Relaxed structures: bilayer LiReO2F4

The layers stand free in vacuum.

One layer alone (8 F, 2 Li, 4 O and 2 Re atoms), relaxed in r2SCAN+rVV10:
16
Lattice="4.6402 0 0 0 4.6402 0 0 0 30.24" pbc="T T F"
O 3.713 1.393 16.015
O 0.927 3.247 16.015
Re 0 2.32 17.067
F 1.302 1.018 17.402
F 3.338 3.622 17.402
F 3.765 1.445 18.67
F 0.875 3.196 18.67
Li 2.32 0 18.811
Li 0 2.32 20.207
F 1.445 0.876 20.348
F 3.196 3.765 20.348
F 3.622 1.302 21.615
F 1.018 3.338 21.615
Re 2.32 0 21.951
O 1.393 0.927 23.003
O 3.247 3.713 23.003
